Relaxed structures from a DFT study of Mn substituting for Ru at the Σ5 (310)[001] symmetric tilt grain boundary in CsCl-type RuAl

They can include metastable forms and reference structures, such as a clean host or a free molecule. Learned potentials proposed many of the starting structures, and made any amorphous part.

A periodic cell (Al78MnRu77, net moment 4.1 μB), relaxed in r2SCAN with the first 24 atoms held:
156
Lattice="8.9491 0 0 0 9.4332 0 0 0 25.0331" pbc="T T T"
Ru 1.492 8.683 0.612
Ru 4.475 8.683 0.612
Ru 7.458 8.683 0.612
Al 0 4.099 0.861
Al 2.983 4.099 0.861
Al 5.966 4.099 0.861
Ru 1.492 5.923 1.692
Ru 4.475 5.923 1.692
Ru 7.458 5.923 1.692
Al 0 0.98 1.961
Al 2.983 0.98 1.961
Al 5.966 0.98 1.961
Al 0 8.631 23.527
Al 2.983 8.631 23.527
Al 5.966 8.631 23.527
Ru 1.492 3.82 23.87
Ru 4.475 3.82 23.87
Ru 7.458 3.82 23.87
Al 0 1.786 24.472
Al 2.983 1.786 24.472
Al 5.966 1.786 24.472
Ru 0 6.539 24.729
Ru 2.983 6.539 24.729
Ru 5.966 6.539 24.729
Ru 1.492 2.961 2.545
Ru 4.475 2.961 2.543
Ru 7.458 2.961 2.544
Al 0 7.754 2.63
Al 2.983 7.754 2.63
Al 5.967 7.754 2.63
Al 0 4.812 3.622
Al 2.983 4.813 3.621
Al 5.967 4.813 3.621
Ru 1.491 0.107 3.688
Ru 4.475 0.107 3.686
Ru 7.458 0.107 3.688
Al 0.001 2.035 4.54
Al 2.985 2.035 4.539
Al 5.965 2.036 4.539
Ru 1.491 6.724 4.483
Ru 4.475 6.724 4.482
Ru 7.458 6.724 4.483
Ru 1.493 3.878 5.488
Ru 4.475 3.881 5.488
Ru 7.458 3.878 5.488
Al 0 8.563 5.549
Al 2.984 8.562 5.548
Al 5.966 8.562 5.548
Ru 1.495 1.052 6.434
Ru 4.476 1.052 6.438
Ru 7.456 1.052 6.434
Al 0.001 5.806 6.362
Al 2.985 5.807 6.361
Al 5.966 5.807 6.361
Al 0.002 2.899 7.39
Al 2.99 2.9 7.393
Al 5.963 2.901 7.393
Ru 1.494 7.634 7.407
Ru 4.476 7.635 7.408
Ru 7.457 7.634 7.407
Ru 1.495 4.842 8.228
Ru 4.476 4.84 8.231
Ru 7.458 4.842 8.228
Al 0.002 0.122 8.298
Al 2.992 0.126 8.307
Al 5.961 0.126 8.307
Al 0.002 6.621 9.301
Al 2.989 6.622 9.296
Al 5.964 6.622 9.296
Ru 1.495 2.001 9.356
Ru 4.477 2.018 9.404
Ru 7.459 2.001 9.356
Al 0.002 3.967 9.985
Al 2.978 3.972 10
Al 5.975 3.972 9.999
Ru 1.499 8.486 10.174
Ru 4.477 8.487 10.189
Ru 7.455 8.486 10.173
Al 0.002 0.791 10.986
Al 2.984 0.816 11.024
Al 5.971 0.816 11.024
Ru 1.497 5.62 11.342
Ru 4.476 5.6 11.349
Ru 7.456 5.619 11.342
Al 0.002 7.688 11.969
Al 2.971 7.675 11.967
Al 5.983 7.676 11.967
Ru 3.142 2.935 12.195
Ru 5.809 2.936 12.194
Mn 0.003 2.87 12.32
Ru 1.508 0.567 13.085
Ru 7.447 0.562 13.085
Ru 4.478 0.751 13.145
Al 2.996 5.345 13.383
Al 5.957 5.346 13.383
Al 0.003 5.364 13.391
Ru 1.52 3.533 14.201
Ru 7.433 3.533 14.2
Ru 4.477 3.5 14.286
Al 0.003 8.415 14.492
Al 2.994 8.427 14.49
Al 5.959 8.426 14.49
Al 0.001 1.671 15.075
Al 2.959 1.651 15.115
Al 5.995 1.651 15.115
Ru 1.498 6.463 15.088
Ru 4.477 6.457 15.088
Ru 7.455 6.462 15.088
Al 0.002 4.603 16.129
Al 2.97 4.61 16.151
Al 5.983 4.61 16.151
Ru 1.489 9.323 16.207
Ru 4.477 9.327 16.212
Ru 7.464 9.322 16.208
Ru 1.489 2.693 16.993
Ru 4.476 2.693 16.995
Ru 7.464 2.693 16.993
Al 0.002 7.39 17.066
Al 2.982 7.395 17.07
Al 5.97 7.395 17.07
Ru 1.49 5.544 18.013
Ru 4.476 5.545 18.012
Ru 7.462 5.544 18.012
Al 0.002 0.869 18.067
Al 2.98 0.868 18.07
Al 5.972 0.868 18.07
Al 0.001 3.623 18.882
Al 2.982 3.623 18.881
Al 5.969 3.623 18.881
Ru 1.49 8.381 18.955
Ru 4.475 8.381 18.952
Ru 7.46 8.381 18.955
Ru 1.491 1.8 19.928
Ru 4.475 1.802 19.927
Ru 7.46 1.8 19.928
Al 0.001 6.533 19.913
Al 2.984 6.534 19.91
Al 5.967 6.533 19.91
Ru 1.492 4.6 20.758
Ru 4.475 4.598 20.758
Ru 7.457 4.6 20.758
Al 0.001 9.312 20.822
Al 2.983 9.312 20.82
Al 5.967 9.313 20.82
Al 0 2.822 21.817
Al 2.983 2.822 21.818
Al 5.967 2.822 21.817
Ru 1.492 7.443 21.871
Ru 4.475 7.444 21.87
Ru 7.457 7.443 21.871
Al 0 5.483 22.531
Al 2.984 5.483 22.531
Al 5.966 5.483 22.531
Ru 1.492 0.951 22.7
Ru 4.475 0.951 22.7
Ru 7.458 0.951 22.7

A periodic cell (Al78MnRu77, net moment 2.7 μB), relaxed in r2SCAN with the first 24 atoms held:
156
Lattice="8.9491 0 0 0 9.4332 0 0 0 25.0331" pbc="T T T"
Ru 1.492 8.683 0.612
Ru 4.475 8.683 0.612
Ru 7.458 8.683 0.612
Al 0 4.099 0.861
Al 2.983 4.099 0.861
Al 5.966 4.099 0.861
Ru 1.492 5.923 1.692
Ru 4.475 5.923 1.692
Ru 7.458 5.923 1.692
Al 0 0.98 1.961
Al 2.983 0.98 1.961
Al 5.966 0.98 1.961
Al 0 8.631 23.527
Al 2.983 8.631 23.527
Al 5.966 8.631 23.527
Ru 1.492 3.82 23.87
Ru 4.475 3.82 23.87
Ru 7.458 3.82 23.87
Al 0 1.786 24.472
Al 2.983 1.786 24.472
Al 5.966 1.786 24.472
Ru 0 6.539 24.729
Ru 2.983 6.539 24.729
Ru 5.966 6.539 24.729
Ru 1.492 2.962 2.543
Ru 4.475 2.962 2.543
Ru 7.458 2.962 2.543
Al 0.001 7.753 2.631
Al 2.983 7.753 2.631
Al 5.966 7.753 2.631
Al 0.001 4.815 3.621
Al 2.983 4.815 3.621
Al 5.966 4.815 3.62
Ru 1.492 0.109 3.687
Ru 4.474 0.107 3.686
Ru 7.458 0.107 3.686
Al 0 2.04 4.537
Al 2.984 2.04 4.537
Al 5.967 2.039 4.537
Ru 1.492 6.725 4.486
Ru 4.474 6.725 4.486
Ru 7.458 6.725 4.486
Ru 1.492 3.883 5.489
Ru 4.475 3.884 5.487
Ru 7.459 3.884 5.487
Al 0.001 8.564 5.548
Al 2.983 8.564 5.548
Al 5.967 8.565 5.547
Ru 1.493 1.056 6.431
Ru 4.475 1.056 6.428
Ru 7.46 1.056 6.428
Al 0.002 5.807 6.369
Al 2.983 5.807 6.369
Al 5.967 5.807 6.368
Al 0.003 2.908 7.389
Al 2.984 2.908 7.389
Al 5.968 2.907 7.386
Ru 1.493 7.641 7.409
Ru 4.475 7.64 7.406
Ru 7.459 7.64 7.406
Ru 1.494 4.843 8.243
Ru 4.478 4.843 8.237
Ru 7.459 4.843 8.237
Al 0.004 0.134 8.302
Al 2.983 0.134 8.303
Al 5.968 0.131 8.296
Ru 4.479 2.001 9.337
Ru 7.459 2.001 9.337
Al 0.003 6.633 9.294
Al 2.984 6.633 9.294
Al 5.968 6.633 9.292
Ru 1.494 2.013 9.367
Al 2.991 3.965 10.012
Al 5.968 3.957 10.012
Al 8.945 3.965 10.012
Ru 1.494 8.512 10.182
Ru 4.475 8.511 10.178
Ru 7.462 8.511 10.178
Al 0.002 0.843 11.028
Al 2.987 0.843 11.028
Al 5.969 0.834 11.009
Ru 1.494 5.628 11.35
Ru 4.484 5.645 11.324
Ru 7.452 5.645 11.323
Al 2.989 7.679 11.948
Al 5.969 7.679 11.949
Al 8.948 7.68 11.948
Ru 5.966 2.915 12.217
Ru 0.097 2.956 12.232
Ru 2.886 2.956 12.233
Ru 4.474 0.726 13.131
Ru 7.463 0.724 13.131
Ru 1.494 0.75 13.173
Al 3.016 5.349 13.349
Al 8.92 5.349 13.349
Al 5.968 5.324 13.368
Ru 4.453 3.494 14.225
Ru 7.481 3.495 14.225
Mn 1.492 3.442 14.261
Al 0.002 8.412 14.483
Al 2.985 8.412 14.483
Al 5.968 8.431 14.477
Ru 1.493 6.406 15.034
Ru 4.48 6.448 15.069
Ru 7.456 6.448 15.07
Al 3.039 1.607 15.168
Al 8.896 1.606 15.168
Al 5.968 1.659 15.151
Al 5.968 4.601 16.144
Al 3.021 4.625 16.17
Al 8.914 4.625 16.171
Ru 1.493 9.3 16.201
Ru 4.485 9.289 16.217
Ru 7.451 9.289 16.217
Ru 1.494 2.713 16.929
Ru 4.48 2.696 17.012
Ru 7.455 2.696 17.011
Al 0.006 7.376 17.064
Al 2.98 7.377 17.064
Al 5.968 7.37 17.066
Ru 1.493 5.536 18.001
Ru 4.483 5.544 18.026
Ru 7.452 5.544 18.026
Al 0.006 0.867 18.058
Al 2.98 0.867 18.058
Al 5.968 0.865 18.073
Al 0.005 3.619 18.882
Al 2.979 3.62 18.882
Al 5.967 3.615 18.895
Ru 1.492 8.378 18.952
Ru 4.473 8.378 18.952
Ru 7.461 8.377 18.952
Ru 1.492 1.795 19.925
Ru 4.469 1.794 19.929
Ru 7.465 1.795 19.929
Al 0.006 6.532 19.912
Al 2.978 6.532 19.912
Al 5.967 6.539 19.922
Ru 1.492 4.598 20.76
Ru 4.474 4.599 20.76
Ru 7.459 4.599 20.76
Al 0.002 9.306 20.82
Al 2.982 9.305 20.82
Al 5.966 9.31 20.819
Al 0.001 2.821 21.817
Al 2.983 2.821 21.817
Al 5.967 2.819 21.814
Ru 1.492 7.44 21.876
Ru 4.475 7.441 21.875
Ru 7.458 7.441 21.875
Al 0.001 5.48 22.532
Al 2.983 5.481 22.532
Al 5.966 5.48 22.532
Ru 4.475 0.95 22.701
Ru 7.457 0.95 22.7
Ru 1.492 0.951 22.697

A periodic cell (Al78MnRu77, net moment 3.5 μB), relaxed in r2SCAN with the first 24 atoms held:
156
Lattice="8.9491 0 0 0 9.4332 0 0 0 25.0331" pbc="T T T"
Ru 1.492 8.683 0.612
Ru 4.475 8.683 0.612
Ru 7.458 8.683 0.612
Al 0 4.099 0.861
Al 2.983 4.099 0.861
Al 5.966 4.099 0.861
Ru 1.492 5.923 1.692
Ru 4.475 5.923 1.692
Ru 7.458 5.923 1.692
Al 0 0.98 1.961
Al 2.983 0.98 1.961
Al 5.966 0.98 1.961
Al 0 8.631 23.527
Al 2.983 8.631 23.527
Al 5.966 8.631 23.527
Ru 1.492 3.82 23.87
Ru 4.475 3.82 23.87
Ru 7.458 3.82 23.87
Al 0 1.786 24.472
Al 2.983 1.786 24.472
Al 5.966 1.786 24.472
Ru 0 6.539 24.729
Ru 2.983 6.539 24.729
Ru 5.966 6.539 24.729
Ru 1.492 2.957 2.54
Ru 4.475 2.958 2.539
Ru 7.458 2.958 2.538
Al 0.003 7.75 2.635
Al 2.98 7.75 2.635
Al 5.966 7.748 2.635
Al 0.004 4.811 3.616
Al 2.979 4.811 3.616
Al 5.966 4.821 3.601
Ru 1.492 0.105 3.692
Ru 4.473 0.099 3.681
Ru 7.459 0.099 3.681
Al 0.004 2.021 4.543
Al 2.981 2.021 4.543
Al 5.966 2.017 4.535
Ru 1.492 6.717 4.491
Ru 4.47 6.716 4.487
Ru 7.462 6.716 4.487
Ru 1.492 3.864 5.475
Ru 4.487 3.873 5.454
Ru 7.446 3.873 5.454
Al 5.966 8.554 5.539
Al 0.003 8.553 5.552
Al 2.981 8.554 5.552
Ru 4.475 1.039 6.433
Ru 7.46 1.038 6.433
Al 0.006 5.773 6.374
Al 2.979 5.773 6.375
Al 5.966 5.769 6.357
Ru 1.492 1.057 6.512
Al 3.049 2.935 7.312
Al 8.885 2.935 7.311
Al 5.967 2.894 7.381
Ru 1.492 7.601 7.406
Ru 4.493 7.596 7.393
Ru 7.441 7.596 7.393
Ru 4.481 4.825 8.249
Ru 7.455 4.826 8.249
Al 3.042 0.029 8.272
Al 8.892 0.029 8.272
Al 5.967 0.108 8.295
Ru 1.493 4.742 8.28
Mn 1.493 1.974 9.27
Ru 4.4 1.981 9.349
Ru 7.537 1.981 9.349
Al 0.012 6.619 9.286
Al 2.974 6.618 9.285
Al 5.967 6.612 9.307
Al 5.968 3.931 10.016
Al 3.039 3.998 10.055
Al 8.897 3.998 10.055
Ru 4.48 8.484 10.188
Ru 7.455 8.484 10.188
Ru 1.493 8.551 10.165
Al 5.968 0.827 11
Al 3.03 0.785 11.074
Al 8.906 0.785 11.074
Ru 1.493 5.625 11.335
Ru 4.487 5.64 11.356
Ru 7.448 5.64 11.357
Al 0.019 7.646 11.949
Al 2.967 7.646 11.949
Al 5.967 7.677 11.978
Ru 3.001 2.902 12.223
Ru 5.966 2.909 12.224
Ru 8.932 2.902 12.222
Ru 1.494 0.744 13.129
Ru 4.495 0.758 13.158
Ru 7.442 0.758 13.157
Al 0.002 5.337 13.378
Al 2.984 5.337 13.378
Al 5.967 5.339 13.389
Ru 1.492 3.511 14.222
Ru 4.476 3.511 14.229
Ru 7.458 3.511 14.229
Al 5.968 8.449 14.499
Al 2.99 8.453 14.479
Al 8.946 8.453 14.479
Ru 1.493 6.477 15.062
Ru 4.475 6.474 15.068
Ru 7.461 6.474 15.067
Al 0.002 1.681 15.157
Al 2.984 1.681 15.157
Al 5.968 1.686 15.175
Al 0.004 4.628 16.146
Al 2.982 4.628 16.146
Al 5.968 4.626 16.149
Ru 1.493 9.33 16.205
Ru 4.474 9.33 16.216
Ru 7.462 9.33 16.215
Ru 1.493 2.717 17.009
Ru 4.474 2.719 17.014
Ru 7.462 2.719 17.014
Al 0.003 7.401 17.059
Al 2.983 7.401 17.059
Al 5.967 7.4 17.063
Ru 1.493 5.561 18.012
Ru 4.475 5.561 18.013
Ru 7.46 5.561 18.013
Al 0.004 0.881 18.071
Al 2.981 0.881 18.071
Al 5.967 0.883 18.073
Al 0.002 3.639 18.893
Al 2.982 3.639 18.894
Al 5.967 3.639 18.893
Ru 1.492 8.39 18.951
Ru 4.475 8.391 18.952
Ru 7.458 8.391 18.951
Ru 1.492 1.809 19.932
Ru 4.475 1.809 19.932
Ru 7.458 1.809 19.932
Al 0 6.543 19.913
Al 2.984 6.543 19.913
Al 5.967 6.543 19.913
Ru 1.492 4.609 20.763
Ru 4.475 4.608 20.763
Ru 7.458 4.608 20.763
Al 0 9.318 20.82
Al 2.983 9.318 20.82
Al 5.966 9.318 20.82
Al 0 2.827 21.82
Al 2.983 2.827 21.82
Al 5.966 2.826 21.82
Ru 1.492 7.448 21.871
Ru 4.475 7.448 21.872
Ru 7.458 7.448 21.872
Al 0 5.487 22.533
Al 2.983 5.487 22.533
Al 5.966 5.487 22.533
Ru 1.492 0.953 22.701
Ru 4.474 0.953 22.701
Ru 7.458 0.953 22.701

A periodic cell (Al78MnRu77, net moment 2.9 μB), relaxed in r2SCAN with the first 24 atoms held:
156
Lattice="8.9491 0 0 0 9.4332 0 0 0 25.0331" pbc="T T T"
Ru 1.492 8.683 0.612
Ru 4.475 8.683 0.612
Ru 7.458 8.683 0.612
Al 0 4.099 0.861
Al 2.983 4.099 0.861
Al 5.966 4.099 0.861
Ru 1.492 5.923 1.692
Ru 4.475 5.923 1.692
Ru 7.458 5.923 1.692
Al 0 0.98 1.961
Al 2.983 0.98 1.961
Al 5.966 0.98 1.961
Al 0 8.631 23.527
Al 2.983 8.631 23.527
Al 5.966 8.631 23.527
Ru 1.492 3.82 23.87
Ru 4.475 3.82 23.87
Ru 7.458 3.82 23.87
Al 0 1.786 24.472
Al 2.983 1.786 24.472
Al 5.966 1.786 24.472
Ru 0 6.539 24.729
Ru 2.983 6.539 24.729
Ru 5.966 6.539 24.729
Ru 1.492 2.959 2.539
Ru 4.475 2.959 2.538
Ru 7.458 2.959 2.538
Al 0 7.752 2.628
Al 2.983 7.752 2.628
Al 5.966 7.752 2.628
Al 0.001 4.81 3.616
Al 2.982 4.81 3.616
Al 5.966 4.81 3.616
Ru 1.492 0.103 3.682
Ru 4.475 0.103 3.682
Ru 7.457 0.103 3.682
Al 0.001 2.034 4.532
Al 2.983 2.034 4.531
Al 5.967 2.033 4.532
Ru 1.491 6.718 4.481
Ru 4.474 6.719 4.48
Ru 7.458 6.719 4.48
Ru 1.492 3.875 5.481
Ru 4.475 3.876 5.479
Ru 7.459 3.876 5.479
Al 0 8.555 5.541
Al 2.984 8.555 5.541
Al 5.967 8.555 5.542
Ru 1.493 1.045 6.421
Ru 4.475 1.045 6.419
Ru 7.46 1.045 6.42
Al 0 5.798 6.361
Al 2.985 5.798 6.361
Al 5.967 5.799 6.361
Al 0.003 2.895 7.379
Al 2.983 2.895 7.379
Al 5.968 2.898 7.37
Ru 1.493 7.627 7.399
Ru 4.475 7.629 7.4
Ru 7.46 7.628 7.4
Ru 1.494 4.833 8.229
Ru 4.476 4.83 8.227
Ru 7.46 4.83 8.228
Al 0.005 0.116 8.288
Al 2.982 0.116 8.289
Al 5.968 0.117 8.289
Ru 1.494 1.993 9.347
Ru 4.486 1.994 9.325
Ru 7.452 1.994 9.325
Al 0.001 6.615 9.29
Al 2.986 6.615 9.29
Al 5.968 6.612 9.284
Al 5.968 3.948 9.997
Al 0.007 3.955 9.998
Al 2.981 3.955 9.997
Ru 1.494 8.485 10.193
Ru 4.482 8.487 10.171
Ru 7.455 8.487 10.171
Al 3.012 0.824 10.96
Al 5.969 0.817 11.013
Al 8.925 0.824 10.959
Ru 1.494 5.622 11.349
Ru 4.481 5.613 11.324
Ru 7.455 5.614 11.325
Al 5.968 7.651 11.949
Al 3.019 7.648 11.951
Al 8.917 7.648 11.951
Ru 0.03 2.908 12.192
Ru 2.952 2.909 12.192
Ru 5.966 2.908 12.197
Ru 4.428 0.684 13.13
Ru 7.51 0.683 13.13
Mn 1.493 0.839 13.136
Al 3.002 5.337 13.376
Al 5.967 5.334 13.376
Al 8.934 5.337 13.375
Ru 1.492 3.516 14.226
Ru 4.474 3.495 14.208
Ru 7.46 3.495 14.208
Al 3.025 8.416 14.5
Al 5.968 8.425 14.487
Al 8.911 8.417 14.5
Ru 1.494 6.478 15.042
Al 5.968 1.669 15.147
Ru 4.485 6.446 15.098
Ru 7.451 6.446 15.097
Al 3.022 1.707 15.221
Al 8.913 1.707 15.221
Al 2.987 4.609 16.148
Al 5.968 4.602 16.146
Al 8.948 4.609 16.148
Ru 1.494 9.342 16.177
Ru 4.482 9.318 16.218
Ru 7.453 9.318 16.218
Ru 1.493 2.712 17.026
Ru 4.489 2.712 17.033
Ru 7.446 2.712 17.033
Al 0.007 7.397 17.065
Al 2.978 7.397 17.065
Al 5.968 7.391 17.077
Ru 1.493 5.556 18.009
Ru 4.474 5.552 18.018
Ru 7.461 5.552 18.017
Al 0.001 0.872 18.072
Al 2.984 0.872 18.072
Al 5.967 0.867 18.08
Al 0.002 3.634 18.9
Al 2.982 3.634 18.9
Al 5.967 3.64 18.912
Ru 1.492 8.384 18.955
Ru 4.472 8.383 18.96
Ru 7.461 8.383 18.96
Ru 1.492 1.801 19.934
Ru 4.473 1.803 19.935
Ru 7.459 1.803 19.935
Al 0.001 6.535 19.913
Al 2.983 6.535 19.914
Al 5.967 6.536 19.915
Ru 1.492 4.605 20.767
Ru 4.473 4.605 20.77
Ru 7.459 4.605 20.77
Al 0 9.315 20.824
Al 2.983 9.315 20.824
Al 5.966 9.314 20.823
Al 0.002 2.823 21.82
Al 2.982 2.823 21.82
Al 5.966 2.824 21.82
Ru 1.492 7.447 21.871
Ru 4.475 7.446 21.874
Ru 7.458 7.446 21.874
Al 0.001 5.486 22.536
Al 2.982 5.487 22.536
Al 5.966 5.486 22.536
Ru 1.492 0.951 22.704
Ru 4.475 0.952 22.703
Ru 7.457 0.952 22.703

A periodic cell (Al78MnRu77, net moment 3.6 μB), relaxed in r2SCAN with the first 24 atoms held:
156
Lattice="8.9491 0 0 0 9.4332 0 0 0 25.0331" pbc="T T T"
Ru 1.492 8.683 0.612
Ru 4.475 8.683 0.612
Ru 7.458 8.683 0.612
Al 0 4.099 0.861
Al 2.983 4.099 0.861
Al 5.966 4.099 0.861
Ru 1.492 5.923 1.692
Ru 4.475 5.923 1.692
Ru 7.458 5.923 1.692
Al 0 0.98 1.961
Al 2.983 0.98 1.961
Al 5.966 0.98 1.961
Al 0 8.631 23.527
Al 2.983 8.631 23.527
Al 5.966 8.631 23.527
Ru 1.492 3.82 23.87
Ru 4.475 3.82 23.87
Ru 7.458 3.82 23.87
Al 0 1.786 24.472
Al 2.983 1.786 24.472
Al 5.966 1.786 24.472
Ru 0 6.539 24.729
Ru 2.983 6.539 24.729
Ru 5.966 6.539 24.729
Ru 1.492 2.958 2.539
Ru 4.474 2.958 2.538
Ru 7.458 2.959 2.538
Al 0 7.752 2.627
Al 2.983 7.752 2.627
Al 5.966 7.752 2.626
Al -0.001 4.809 3.617
Al 2.984 4.809 3.617
Al 5.966 4.808 3.617
Ru 1.492 0.103 3.683
Ru 4.474 0.102 3.682
Ru 7.458 0.102 3.682
Al -0.001 2.032 4.532
Al 2.985 2.033 4.532
Al 5.967 2.032 4.532
Ru 1.491 6.718 4.478
Ru 4.475 6.718 4.479
Ru 7.457 6.718 4.479
Ru 1.492 3.872 5.478
Ru 4.475 3.873 5.481
Ru 7.458 3.873 5.481
Al 0 8.553 5.54
Al 2.984 8.553 5.54
Al 5.966 8.554 5.54
Ru 1.493 1.042 6.42
Ru 4.475 1.042 6.421
Ru 7.459 1.042 6.421
Al 0.001 5.798 6.356
Al 2.984 5.798 6.356
Al 5.967 5.797 6.359
Al 0.003 2.888 7.38
Al 2.983 2.888 7.38
Al 5.967 2.888 7.38
Ru 1.493 7.626 7.397
Ru 4.475 7.627 7.397
Ru 7.459 7.627 7.397
Ru 1.493 4.825 8.218
Ru 4.475 4.824 8.221
Ru 7.461 4.824 8.221
Al 0.003 0.118 8.29
Al 2.984 0.118 8.29
Al 5.968 0.119 8.29
Ru 1.494 1.986 9.347
Ru 4.476 1.984 9.341
Ru 7.461 1.984 9.341
Al 0.001 6.609 9.279
Al 2.985 6.609 9.279
Al 5.968 6.609 9.277
Al 0.003 3.945 9.993
Al 2.984 3.945 9.993
Al 5.968 3.943 9.986
Ru 1.494 8.489 10.162
Ru 4.477 8.485 10.168
Ru 7.459 8.485 10.168
Al 0.001 0.806 11.012
Al 2.987 0.806 11.012
Al 5.969 0.814 11.009
Ru 1.493 5.62 11.309
Ru 4.485 5.605 11.316
Ru 7.45 5.604 11.317
Al 0.008 7.64 11.926
Al 2.979 7.64 11.926
Al 5.968 7.645 11.925
Ru 0.013 2.91 12.199
Ru 2.971 2.91 12.199
Ru 5.966 2.928 12.197
Ru 1.494 0.723 13.135
Ru 4.487 0.803 13.133
Ru 7.451 0.803 13.133
Al 2.988 5.342 13.329
Al 8.948 5.342 13.329
Al 5.968 5.37 13.39
Ru 4.472 3.526 14.205
Ru 7.462 3.527 14.205
Ru 1.493 3.564 14.222
Al 3.041 8.493 14.433
Al 8.894 8.493 14.432
Al 5.968 8.437 14.464
Al 5.968 1.697 15.149
Ru 4.403 6.475 15.079
Ru 7.533 6.475 15.079
Al 0.01 1.689 15.157
Al 2.976 1.689 15.157
Mn 1.493 6.454 15.245
Al 5.967 4.608 16.148
Al 3.044 4.536 16.177
Al 8.891 4.536 16.176
Ru 1.493 9.25 16.167
Ru 4.483 9.329 16.195
Ru 7.452 9.329 16.195
Ru 1.493 2.692 17.012
Ru 4.491 2.686 17.026
Ru 7.444 2.686 17.026
Al 5.967 7.407 17.075
Al 3.054 7.452 17.15
Al 8.881 7.451 17.15
Ru 1.493 5.576 17.933
Ru 4.478 5.553 18.014
Ru 7.456 5.552 18.014
Al 0.006 0.856 18.061
Al 2.979 0.857 18.061
Al 5.967 0.855 18.079
Al 0.005 3.637 18.89
Al 2.98 3.637 18.89
Al 5.966 3.635 18.901
Ru 1.492 8.386 18.967
Ru 4.489 8.394 18.989
Ru 7.444 8.393 18.988
Ru 1.492 1.807 19.923
Ru 4.469 1.806 19.929
Ru 7.463 1.806 19.928
Al 0.003 6.533 19.91
Al 2.981 6.533 19.91
Al 5.967 6.528 19.919
Ru 1.492 4.609 20.76
Ru 4.473 4.603 20.768
Ru 7.46 4.603 20.768
Al 0.004 9.322 20.828
Al 2.979 9.321 20.829
Al 5.967 9.332 20.844
Al 0.004 2.823 21.815
Al 2.98 2.823 21.815
Al 5.967 2.822 21.815
Ru 1.492 7.446 21.874
Ru 4.474 7.446 21.876
Ru 7.458 7.446 21.876
Al 0.002 5.485 22.533
Al 2.982 5.485 22.533
Al 5.966 5.484 22.534
Ru 1.492 0.953 22.705
Ru 4.473 0.954 22.706
Ru 7.459 0.954 22.706
